Relaxed surfaces of TbSbO4 (P-1)

Miller indices refer to the conventional cell with roughly a = 5.4 Å, b = 7.5 Å, c = 7.6 Å, alpha = 80.9°, beta = 88.2°, gamma = 89.7°. A slab's termination, or an adsorbate's site, needn't be the most stable one. Unless it was free, the lattice is the bulk crystal's, which may come from another functional.

A (001) slab (32 O, 8 Sb and 8 Tb atoms), relaxed in r2SCAN:
48
Lattice="5.3682 0 0 0.0397 7.5032 0 0 0 28.665" pbc="T T F"
O 0.285 3.241 7.736
O 2.907 6.996 7.731
Tb 4.147 1.636 8.178
O 3.023 3.671 8.222
Tb 4.402 5.392 8.175
O 0.181 7.418 8.213
Sb 1.465 3.323 9.305
Sb 1.732 7.077 9.31
O 2.234 1.477 9.364
O 0.946 5.229 9.369
O 5.105 2.555 10.132
O 3.468 6.32 10.118
O 2.408 3.562 11.068
O 0.788 7.323 11.066
Sb 4.148 2.85 11.833
O 4.948 4.692 11.846
Sb 4.421 6.618 11.827
O 3.586 0.954 11.865
O 2.908 6.256 12.973
O 0.246 2.495 13.074
Tb 1.485 4.574 13.144
Tb 1.746 0.808 13.312
O 3.042 2.968 13.489
O 0.174 6.701 13.475
O 3.038 0.62 15.176
O 0.577 4.39 15.19
Tb 4.334 2.78 15.353
Tb 4.635 6.516 15.52
O 0.466 1.092 15.591
O 3.212 4.835 15.692
Sb 1.932 0.738 16.832
O 2.494 2.633 16.8
Sb 1.699 4.473 16.837
O 1.172 6.398 16.819
O 3.673 0.026 17.597
O 5.332 3.768 17.599
O 0.976 1.032 18.533
O 2.652 4.771 18.547
O 3.846 2.111 19.301
O 5.174 5.862 19.296
Sb 4.615 0.264 19.36
Sb 4.388 4.014 19.355
O 3.097 7.419 20.443
Tb 1.933 1.952 20.487
O 0.57 3.673 20.452
Tb 1.718 5.699 20.489
O 0.427 0.346 20.929
O 3.213 4.095 20.934

A (102) slab (64 O, 16 Sb and 16 Tb atoms), relaxed in r2SCAN:
96
Lattice="7.5033 0 0 1.1404 12.9052 0 0 0 27.6318" pbc="T T F"
O 3.617 11.376 7.681
O 1.324 1.667 8.058
O 6.841 4.777 8.223
O 5.284 1.661 8.366
O 5.158 7.142 8.397
O 2.68 8.529 8.362
Tb 3.217 0.494 8.575
O 3.484 4.919 8.592
O 8.414 10.829 8.787
Sb 3.274 6.802 8.936
Tb 7.093 0.543 9.008
Tb 1.452 3.653 8.951
O 1.334 6.18 9.019
Sb 6.883 6.509 9.064
Sb 2.881 10.414 9.121
O 6.206 12.072 9.159
Tb 5.213 3.534 9.352
Sb 6.648 10.263 9.487
O 7.298 8.372 9.62
O 4.771 9.72 9.733
O 3.099 2.414 9.989
O 2.891 12.305 9.979
O 7.324 2.776 10.19
O 6.249 5.614 10.669
O 3.541 6.982 10.844
O 2.484 9.874 10.993
O 6.877 0.435 11.309
O 6.754 10.337 11.416
O 5.157 2.899 11.613
O 2.559 4.303 11.623
Tb 4.526 9.014 11.902
O 3.637 0.553 11.969
Sb 3.247 2.448 11.956
Sb 7.015 2.299 12.069
O 0.944 6.556 12.093
Tb 2.735 12.367 12.159
Tb 0.843 8.904 12.252
O 1.398 1.782 12.356
Sb 2.811 6.031 12.472
O 6.27 7.806 12.543
Sb 6.611 5.896 12.588
Tb 6.499 12.265 12.584
O 7.299 4.053 12.929
O 4.685 5.507 12.965
O 2.935 7.94 13.12
O 4.323 10.908 13.056
O 1.111 11.232 13.286
O 6.388 1.268 13.702
O 3.538 2.693 13.929
O 2.452 5.634 14.346
O 8.131 8.927 14.512
O 6.744 5.959 14.576
O 6.382 11.359 14.667
O 3.768 12.813 14.703
Tb 4.567 4.601 15.048
Sb 4.455 10.97 15.044
O 4.796 9.06 15.089
Sb 8.255 10.835 15.16
O 1.024 2.178 15.276
Tb 2.72 7.962 15.38
Tb 0.828 4.499 15.472
O 2.619 10.31 15.539
Sb 2.911 1.662 15.562
Sb 6.679 1.513 15.676
O 6.289 3.408 15.663
Tb 6.541 7.852 15.73
O 4.769 1.062 16.019
O 8.507 12.563 16.008
O 4.312 6.529 16.215
O 3.049 3.526 16.323
O 1.079 6.992 16.639
O 7.526 9.884 16.788
O 4.818 11.252 16.962
O 2.602 1.185 17.441
O 6.827 1.547 17.643
O 0.672 4.561 17.653
O 6.296 7.146 17.899
O 3.768 8.495 18.012
Sb 4.418 6.604 18.145
Tb 4.713 0.427 18.28
O 4.86 4.794 18.473
Sb 0.682 6.452 18.511
Tb 2.833 3.418 18.624
Sb 4.184 10.357 18.568
O 2.229 10.686 18.613
Tb 0.971 0.308 18.68
Sb 7.793 10.064 18.696
O 2.652 6.037 18.845
O 7.582 11.947 19.04
Tb 6.709 3.466 19.057
O 5.908 9.724 19.234
O 4.642 2.3 19.266
O 0.883 8.337 19.27
O 4.225 12.089 19.409
O 1.099 2.294 19.574
O 7.45 5.49 19.951

A (010) slab (32 O, 8 Sb and 8 Tb atoms), relaxed in r2SCAN:
48
Lattice="5.3682 0 0 -0.2374 7.5903 0 0 0 29.323" pbc="T T F"
O 1.92 1.495 7.7
O 5.067 4.894 8.142
Tb 3.749 2.655 8.197
O 4.812 0.247 8.601
O 2.592 4.513 8.561
Sb 3.738 6.074 8.848
Sb 1.257 0.951 9.413
O 1.988 6.793 9.483
O 0.013 2.512 9.71
O 2.687 2.127 10.107
Tb 1.015 4.479 10.111
O 4.549 5.837 10.596
O 0.725 0.626 11.347
Tb 4.179 1.873 11.748
O 2.373 4.544 11.867
O 5.017 3.872 12.277
O 3.004 7.286 12.424
Sb 3.922 5.527 12.464
Sb 1.478 0.3 13.193
O 0.278 6.169 13.258
O 2.575 1.976 13.35
O 0.016 1.468 13.756
Tb 1.308 3.775 13.846
O 3.136 5.172 14.255
O 2.074 0.054 15.068
Tb 3.903 1.451 15.477
O 5.194 3.758 15.567
O 2.635 3.25 15.973
Sb 3.732 4.926 16.13
O 4.694 6.647 16.065
O 1.969 5.53 16.899
Sb 1.051 7.289 16.859
O 0.193 1.354 17.046
O 2.837 0.682 17.456
Tb 1.031 3.353 17.575
O 4.485 4.6 17.976
O 0.423 6.98 18.727
Tb 4.195 0.747 19.212
O 2.523 3.099 19.216
O 5.197 2.714 19.613
O 2.985 6.023 19.84
Sb 3.953 4.275 19.91
Sb 1.235 6.742 20.475
O 0.399 4.979 20.722
O 2.618 0.713 20.762
Tb 1.462 2.571 21.126
O 0.143 0.332 21.181
O 3.29 3.731 21.623

A (10-2) slab (64 O, 16 Sb and 16 Tb atoms), relaxed in r2SCAN:
96
Lattice="7.5033 0 0 1.2539 13.284 0 0 0 27.2555" pbc="T T F"
O 2.429 8.149 7.73
O 5.583 1.588 8.14
O 3.596 4.902 8.128
O 3.433 11.087 8.266
O 8.486 12.479 8.33
O 7.165 4.928 8.373
O 1.422 1.433 8.487
O 5.288 8.779 8.675
Tb 3.472 2.77 8.826
Tb 1.712 6.057 8.826
O 3.578 0.177 8.926
Tb 5.336 6.041 8.922
Sb 2.878 12.831 8.863
Sb 6.783 13.142 9.008
Sb 3.256 9.187 9.068
Tb 7.204 2.917 9.185
Sb 6.993 9.337 9.506
O 7.392 7.447 9.57
O 1.354 9.876 9.704
O 6.369 11.273 9.652
O 1.814 3.911 9.83
O 3.354 7.295 9.961
O 5.114 3.516 10.091
O 6.215 0.732 10.6
O 3.673 9.875 10.85
O 2.631 12.667 10.777
O 5.549 5.915 11.151
O 7.292 3.466 11.449
O 6.89 9.339 11.437
O 2.379 2.066 11.482
O 1.346 5.833 11.587
Sb 1.69 3.912 11.802
Sb 5.45 4.067 11.93
Tb 1.649 10.53 11.94
Tb 5.315 10.845 12.022
O 5.261 13.144 12.006
Tb 3.418 6.868 12.099
O 3.548 4.564 12.205
Tb 7.136 7.168 12.16
Sb 2.108 0.362 12.383
Sb 5.86 0.493 12.517
O 7.437 11.854 12.609
O 1.869 8.439 12.753
O 0.253 0.91 12.915
O 5.177 2.346 12.861
O 3.273 11.727 13.033
O 5.064 7.986 13.06
O 6.155 5.116 13.496
O 1.405 3.748 13.759
O 2.496 0.878 14.195
O 5.541 10.421 14.222
O 7.307 7.954 14.341
O 2.384 6.518 14.394
O 5.691 0.425 14.502
O 1.377 10.294 14.646
Sb 1.7 8.371 14.738
Sb 5.452 8.502 14.873
Tb 0.424 1.696 15.096
O 4.012 4.3 15.05
Tb 4.143 1.996 15.157
O 3.553 9.004 15.25
Tb 3.499 11.303 15.233
Sb 2.11 4.797 15.326
Tb 7.165 11.618 15.315
Sb 5.87 4.952 15.453
O 6.214 3.031 15.668
O 7.771 5.398 15.807
O 5.181 6.798 15.773
O 1.924 12.809 15.818
O 2.011 2.949 16.105
O 5.141 12.273 16.406
O 6.183 9.481 16.479
O 1.345 8.132 16.656
O 2.446 5.348 17.164
O 4.206 1.569 17.294
O 5.746 4.953 17.425
O 2.445 10.875 17.604
O 7.46 12.272 17.552
O 0.168 1.417 17.686
Sb 1.821 12.811 17.75
Tb 7.86 5.947 18.07
Sb 2.031 9.006 18.248
Sb 5.558 12.961 18.187
Tb 2.224 2.823 18.333
O 3.982 8.687 18.329
Tb 5.848 2.807 18.43
Tb 4.088 6.094 18.43
Sb 5.936 9.317 18.392
O 2.273 0.085 18.58
O 6.138 7.431 18.769
O 0.395 3.936 18.883
O 7.831 9.669 18.925
O 5.381 11.061 18.99
O 3.964 3.962 19.128
O 1.977 7.276 19.116
O 5.131 0.714 19.525
